Relaxed surfaces of U2Tc3Si5 (P4/mnc)

Miller indices refer to the conventional cell with roughly a = 10.9 Å, c = 5.5 Å. A slab's termination, or an adsorbate's site, needn't be the most stable one. Unless it was free, the lattice is the bulk crystal's, which may come from another functional.

A (101) slab with Si2U4 beyond the crystal's formula (Si42Tc24U20, net moment 0.1 μB), relaxed in r2SCAN:
86
Lattice="10.9874 0 0 0 12.2663 0 0 0 25.9471" pbc="T T F"
Si 8.813 6.171 7.833
U 8.175 3.064 8.001
U 8.184 9.08 7.966
U 2.629 1.472 8.612
Si 3.795 4.659 8.614
U 2.862 7.599 8.602
Si 1.673 10.783 8.597
Si 0.109 6.532 8.742
Si 5.424 0.481 8.811
Si 10.956 2.926 9.221
Si 5.494 9.087 9.215
Tc 5.515 2.866 9.272
Tc 0.004 8.933 9.256
U 10.132 0.057 9.422
U 6.313 6.19 9.369
Tc 3.96 11.03 9.83
Tc 6.977 11.107 9.809
Tc 1.521 4.848 9.874
Tc 9.537 4.918 9.902
Si 9.067 7.343 10.105
Si 7.385 1.24 10.177
Si 9.049 9.905 10.475
Si 3.417 3.363 10.63
Si 7.434 3.793 10.56
Si 2.082 9.519 10.622
Si 3.591 5.907 10.904
Si 1.885 12.042 10.908
Tc 7.082 8.506 11.121
Tc 1.346 2.196 11.246
Tc 9.413 2.379 11.187
Tc 4.152 8.33 11.216
U 0.777 7.16 11.621
U 4.682 0.986 11.698
Tc 5.387 4.28 11.716
Si 5.513 10.35 11.66
Tc 0.078 10.408 11.684
Si 0 4.214 11.788
Si 10.731 0.534 12.188
Si 5.744 6.682 12.152
Si 7.418 2.429 12.618
U 8.394 5.56 12.641
Si 9.044 8.646 12.621
U 8.067 11.647 12.641
Si 1.943 1.052 13.326
U 2.593 4.138 13.306
Si 3.57 7.269 13.329
U 2.921 10.317 13.306
Si 5.244 3.016 13.795
Si 0.256 9.164 13.759
Tc 5.6 5.418 14.231
Si 0 5.484 14.16
U 6.306 8.712 14.249
U 10.21 2.538 14.326
Si 5.475 11.615 14.288
Tc 10.909 11.556 14.263
Tc 6.836 1.368 14.732
Tc 9.641 7.502 14.701
Tc 3.905 1.192 14.826
Tc 1.574 7.319 14.76
Si 7.397 3.791 15.043
Si 9.102 9.923 15.039
Si 8.905 0.179 15.325
Si 7.57 6.335 15.317
Si 3.554 5.905 15.387
Si 1.939 12.059 15.472
Si 1.92 2.355 15.842
Si 3.603 8.458 15.771
Tc 1.45 4.78 16.045
Tc 9.466 4.85 16.073
Tc 4.011 10.858 16.138
Tc 7.028 10.934 16.117
U 0.855 9.641 16.525
U 4.674 3.508 16.578
Si 5.494 0.611 16.733
Tc 10.984 0.765 16.691
Si 0.031 6.772 16.726
Tc 5.473 6.832 16.675
Si 5.563 9.217 17.136
Si 10.878 3.166 17.205
U 8.125 2.099 17.345
Si 7.192 5.039 17.334
U 8.358 8.226 17.335
Si 9.314 11.181 17.35
U 2.812 6.634 17.946
U 2.803 0.618 17.981
Si 2.174 3.527 18.114

A (101) slab with Si8U8 beyond the crystal's formula (Si48Tc24U24), relaxed in r2SCAN:
96
Lattice="10.9874 0 0 0 12.2663 0 0 0 27.5924" pbc="T T F"
Si 10.877 2.081 7.928
U 0.787 4.793 7.944
Si 5.605 8.214 7.928
U 4.707 10.926 7.944
Si 7.454 0.102 8.599
Si 9.027 6.235 8.599
U 8.221 3.099 8.699
U 8.26 9.232 8.699
Si 3.714 4.65 9.18
Si 1.78 10.783 9.179
U 2.552 1.513 9.342
U 2.941 7.647 9.342
Si 5.349 0.671 9.815
Si 0.144 6.804 9.815
U 10.166 0.024 9.981
Tc 5.555 3.043 10.008
U 6.315 6.157 9.981
Tc 10.926 9.176 10.008
Si 10.95 3.01 10.126
Si 5.531 9.143 10.126
Tc 1.532 4.912 10.717
Tc 9.6 5.02 10.729
Tc 3.961 11.045 10.717
Tc 6.881 11.153 10.729
Si 7.473 1.285 10.917
Si 9.008 7.418 10.917
Si 3.463 3.422 11.343
Si 7.491 3.853 11.322
Si 2.031 9.555 11.343
Si 8.99 9.986 11.322
Si 3.624 5.919 11.671
Si 1.87 12.052 11.672
Tc 1.367 2.23 12.025
Tc 9.396 2.413 11.989
Tc 4.126 8.363 12.025
Tc 7.085 8.547 11.989
U 4.687 1.091 12.636
Tc 5.441 4.2 12.552
Si 0.011 4.258 12.626
U 0.807 7.224 12.636
Tc 0.052 10.333 12.552
Si 5.482 10.391 12.626
Si 10.736 0.509 12.859
Si 5.745 6.642 12.859
Si 7.405 2.549 13.473
U 8.353 5.595 13.506
Si 9.076 8.683 13.473
U 8.128 11.728 13.505
Si 1.911 1.015 14.119
U 2.635 4.103 14.087
Si 3.582 7.149 14.119
U 2.859 10.237 14.087
Si 5.243 3.056 14.733
Si 0.251 9.189 14.733
U 10.181 2.474 14.956
Si 10.976 5.44 14.967
Tc 5.546 5.498 15.041
U 6.301 8.607 14.956
Si 5.505 11.574 14.967
Tc 10.935 11.631 15.041
Tc 3.902 1.151 15.603
Tc 6.861 1.335 15.567
Tc 1.591 7.285 15.603
Tc 9.62 7.468 15.567
Si 7.364 3.779 15.921
Si 9.117 9.912 15.921
Si 8.956 0.143 16.25
Si 7.525 6.276 16.25
Si 3.496 5.845 16.27
Si 1.998 11.978 16.27
Si 1.979 2.28 16.675
Si 3.514 8.413 16.675
Tc 1.387 4.678 16.863
Tc 9.455 4.786 16.875
Tc 4.107 10.811 16.863
Tc 7.026 10.92 16.875
Si 5.456 0.555 17.466
Si 0.038 6.688 17.466
Tc 0.061 0.522 17.585
U 4.672 3.541 17.611
Tc 5.433 6.655 17.585
U 0.822 9.674 17.611
Si 10.843 2.894 17.778
Si 5.638 9.027 17.778
U 8.046 2.051 18.251
U 8.435 8.185 18.251
Si 7.273 5.048 18.413
Si 9.208 11.182 18.413
U 2.728 0.466 18.894
U 2.766 6.599 18.894
Si 1.96 3.463 18.993
Si 3.533 9.596 18.993
U 10.201 4.905 19.648
U 6.28 11.038 19.649
Si 5.383 1.484 19.665
Si 0.111 7.617 19.664

A (101) slab with Si24U8 beyond the crystal's formula (Si64Tc24U24), relaxed in r2SCAN:
112
Lattice="10.9874 0 0 0 12.2663 0 0 0 28.8671" pbc="T T F"
Si 7.116 6.047 7.781
Si 9.365 12.18 7.78
Si 4.073 5.906 8.011
Si 1.421 12.039 8.011
Si 5.545 1.607 8.39
Si 10.978 1.91 8.406
Si 10.936 7.74 8.39
Si 5.503 8.043 8.406
Si 5.644 4.196 8.472
U 0.832 4.89 8.48
Si 10.837 10.329 8.472
U 4.662 11.023 8.48
Si 7.405 0.074 9.117
U 8.272 3.159 9.119
Si 9.076 6.208 9.117
U 8.209 9.292 9.119
U 2.624 1.684 9.895
U 2.87 7.817 9.894
Si 3.62 4.699 10.024
Si 1.874 10.832 10.024
Si 5.223 0.603 10.602
Tc 5.468 3.011 10.606
Si 0.271 6.736 10.603
Tc 0.026 9.144 10.606
U 10.224 0.108 10.701
Si 10.974 2.996 10.724
U 6.257 6.241 10.702
Si 5.507 9.13 10.724
Tc 9.606 5.03 11.257
Tc 6.876 11.163 11.257
Tc 1.577 4.833 11.416
Tc 3.917 10.966 11.416
Si 7.434 1.306 11.511
Si 9.046 7.439 11.511
Si 7.486 3.834 11.837
Si 8.995 9.967 11.837
Si 3.482 3.369 12.131
Si 2.011 9.502 12.13
Si 3.61 5.926 12.35
Si 1.884 12.059 12.35
Tc 9.394 2.397 12.578
Tc 7.087 8.53 12.578
Tc 1.357 2.207 12.694
Tc 4.137 8.34 12.694
Tc 5.498 4.224 13.182
Si 10.976 4.238 13.212
Si 5.505 10.371 13.212
Tc 10.984 10.357 13.182
U 4.658 1.037 13.349
U 0.836 7.171 13.35
Si 10.741 0.502 13.533
Si 5.741 6.635 13.534
Si 7.364 2.539 14.027
U 8.391 5.569 14.025
Si 9.117 8.673 14.028
U 8.09 11.702 14.025
Si 1.871 1.025 14.839
U 2.596 4.129 14.843
Si 3.623 7.159 14.84
U 2.898 10.262 14.842
Si 5.247 3.063 15.333
Si 0.247 9.196 15.334
U 10.152 2.527 15.517
U 6.329 8.661 15.518
Si 0.011 5.46 15.655
Tc 5.49 5.474 15.685
Tc 0.004 11.608 15.685
Si 5.482 11.593 15.655
Tc 6.85 1.358 16.173
Tc 9.631 7.491 16.173
Tc 3.9 1.168 16.289
Tc 1.593 7.301 16.289
Si 7.378 3.772 16.517
Si 9.103 9.905 16.517
Si 8.976 0.196 16.737
Si 7.505 6.329 16.736
Si 3.502 5.864 17.03
Si 1.992 11.997 17.03
Si 1.941 2.259 17.356
Si 3.553 8.392 17.356
Tc 9.411 4.865 17.452
Tc 7.07 10.998 17.452
Tc 1.382 4.668 17.61
Tc 4.112 10.802 17.61
Si 5.48 0.568 18.143
Si 0.013 6.702 18.143
U 4.73 3.457 18.165
U 0.763 9.59 18.166
Tc 10.961 0.554 18.261
Si 10.716 2.962 18.265
Tc 5.519 6.687 18.261
Si 5.765 9.095 18.265
Si 7.368 4.999 18.843
Si 9.113 11.132 18.843
U 8.117 1.881 18.973
U 8.364 8.014 18.973
U 2.778 0.406 19.748
Si 1.911 3.49 19.75
U 2.715 6.539 19.748
Si 3.582 9.624 19.75
U 10.156 4.808 20.387
Si 5.344 5.502 20.395
U 6.325 10.941 20.387
Si 0.15 11.635 20.395
Si 5.484 1.655 20.461
Si 0.051 1.958 20.477
Si 0.01 7.788 20.461
Si 5.442 8.091 20.477
Si 6.915 3.792 20.856
Si 9.567 9.925 20.856
Si 3.871 3.651 21.087
Si 1.622 9.784 21.087

A (101) slab with Si4U6 beyond the crystal's formula (Si44Tc24U22, net moment 7.1 μB), relaxed in r2SCAN:
90
Lattice="10.9874 0 0 0 12.2663 0 0 0 27.4919" pbc="T T F"
U 0.692 4.677 7.901
Si 9.021 6.024 8.37
Si 7.662 0.116 8.65
U 8.213 3.088 8.694
U 8.332 9.141 8.762
Si 3.769 4.613 9.127
Si 1.74 10.823 9.305
U 2.636 1.507 9.357
U 2.905 7.581 9.36
Si 5.39 0.496 9.543
Si 0.05 6.807 9.616
U 10.207 0.031 10.045
Tc 5.523 2.908 9.98
Si 10.956 2.948 10.016
Si 5.535 9.109 9.987
Tc 10.954 9.154 10.046
U 6.365 6.212 10.084
Tc 1.53 4.909 10.599
Tc 3.973 11.04 10.625
Tc 9.586 5.016 10.653
Tc 6.91 11.11 10.656
Si 7.442 1.27 10.876
Si 9.091 7.412 11.039
Si 3.454 3.438 11.313
Si 7.464 3.83 11.27
Si 2.076 9.528 11.343
Si 9.008 9.999 11.334
Si 1.884 12.048 11.636
Si 3.603 5.911 11.684
Tc 9.397 2.417 11.91
Tc 7.063 8.534 11.933
Tc 1.367 2.22 11.982
Tc 4.142 8.345 11.969
U 4.703 1.054 12.457
Tc 5.438 4.232 12.478
Si 0.016 4.25 12.52
U 0.788 7.193 12.543
Tc 0.103 10.375 12.523
Si 5.482 10.374 12.537
Si 10.735 0.539 12.847
Si 5.75 6.664 12.892
Si 7.441 2.563 13.442
Si 9.083 8.603 13.391
U 8.381 5.566 13.453
U 8.096 11.722 13.455
U 2.606 4.132 14.039
U 2.892 10.243 14.037
Si 1.905 1.095 14.101
Si 3.547 7.135 14.05
Si 5.237 3.034 14.6
Si 0.253 9.159 14.645
U 10.199 2.505 14.949
Si 10.972 5.448 14.971
Tc 5.549 5.466 15.013
U 6.284 8.644 15.035
Si 5.506 11.59 14.955
Tc 10.885 11.589 14.969
Tc 6.846 1.353 15.523
Tc 9.62 7.478 15.51
Tc 3.924 1.164 15.559
Tc 1.59 7.281 15.582
Si 7.384 3.787 15.808
Si 9.103 9.916 15.856
Si 8.912 0.17 16.149
Si 3.523 5.868 16.222
Si 7.534 6.26 16.179
Si 1.979 11.965 16.158
Si 1.896 2.286 16.452
Si 3.545 8.428 16.616
Tc 1.402 4.682 16.839
Tc 4.078 10.854 16.836
Tc 9.457 4.789 16.893
Tc 7.014 10.925 16.867
Tc 0.033 0.544 17.446
U 4.623 3.486 17.408
U 0.78 9.667 17.447
Si 5.452 0.589 17.505
Si 0.031 6.75 17.476
Tc 5.464 6.79 17.512
Si 10.938 2.891 17.876
Si 5.598 9.202 17.949
U 8.082 2.117 18.131
U 8.351 8.191 18.135
Si 9.247 11.141 18.187
Si 7.218 5.085 18.365
U 2.656 0.557 18.73
U 2.774 6.61 18.797
Si 3.325 9.582 18.842
Si 1.967 3.674 19.122
U 10.295 5.021 19.591

A (101) slab with Si2U6 beyond the crystal's formula (Si42Tc24U22, net moment 6.9 μB), relaxed in r2SCAN:
88
Lattice="10.9874 0 0 0 12.2663 0 0 0 25.9471" pbc="T T F"
Si 7.432 0.487 7.924
U 8.418 3.224 7.865
Si 8.892 6.339 7.854
U 8.123 9.192 7.935
U 4.375 4.757 8.349
U 2.514 1.404 8.636
U 2.854 7.694 8.648
Si 1.644 10.746 8.631
Si 0.202 6.515 8.761
Si 5.196 0.341 8.854
Tc 5.583 2.731 9.121
Si 0.028 2.959 9.235
Tc 0.004 8.915 9.239
Si 5.458 9.104 9.253
U 10.136 0.092 9.363
U 6.352 6.289 9.374
Tc 1.619 4.826 9.85
Tc 6.903 11.122 9.838
Tc 9.595 4.971 9.884
Tc 3.885 10.947 9.914
Si 9.084 7.392 10.106
Si 7.463 1.288 10.21
Si 7.476 3.818 10.44
Si 9.014 9.924 10.452
Si 3.457 3.325 10.602
Si 2.012 9.505 10.703
Si 3.607 5.913 10.905
Si 1.862 12.017 10.972
Tc 7.064 8.491 11.136
Tc 1.357 2.194 11.244
Tc 9.428 2.421 11.192
Tc 4.127 8.334 11.287
Tc 5.433 4.268 11.602
U 0.779 7.136 11.659
Si 5.491 10.345 11.738
Tc 0.005 10.404 11.682
U 4.681 0.975 11.758
Si 0.04 4.236 11.767
Si 10.727 0.541 12.178
Si 5.716 6.632 12.202
Si 7.42 2.525 12.592
U 8.392 5.572 12.601
Si 9.045 8.693 12.62
U 8.073 11.685 12.59
Si 1.943 1.005 13.327
U 2.595 4.126 13.346
Si 3.568 7.173 13.355
U 2.915 10.279 13.357
Si 5.271 3.066 13.745
Si 0.26 9.157 13.769
Si 10.947 5.462 14.18
U 6.306 8.723 14.189
Si 5.496 11.619 14.209
U 10.208 2.562 14.289
Tc 5.555 5.43 14.345
Tc 10.983 11.56 14.266
Tc 6.861 1.364 14.66
Tc 9.631 7.504 14.703
Tc 3.924 1.207 14.812
Tc 1.559 7.277 14.756
Si 7.381 3.785 15.042
Si 9.125 9.947 14.975
Si 8.975 0.193 15.244
Si 7.53 6.373 15.345
Si 3.511 5.88 15.507
Si 1.974 12.04 15.496
Si 3.524 8.41 15.737
Si 1.903 2.306 15.841
Tc 7.102 11.017 16.033
Tc 1.393 4.727 16.063
Tc 9.368 4.872 16.097
Tc 4.084 10.842 16.109
U 4.636 3.409 16.573
U 0.851 9.606 16.584
Si 5.529 0.594 16.694
Tc 10.983 0.783 16.708
Si 10.96 6.739 16.712
Tc 5.404 6.967 16.826
Si 5.792 9.357 17.093
Si 10.785 3.183 17.186
U 8.133 2.004 17.3
U 8.473 8.294 17.311
Si 9.344 11.218 17.316
U 6.613 4.941 17.598
U 2.865 0.506 18.012
Si 3.555 9.211 18.023
Si 2.095 3.359 18.093
U 2.569 6.474 18.083
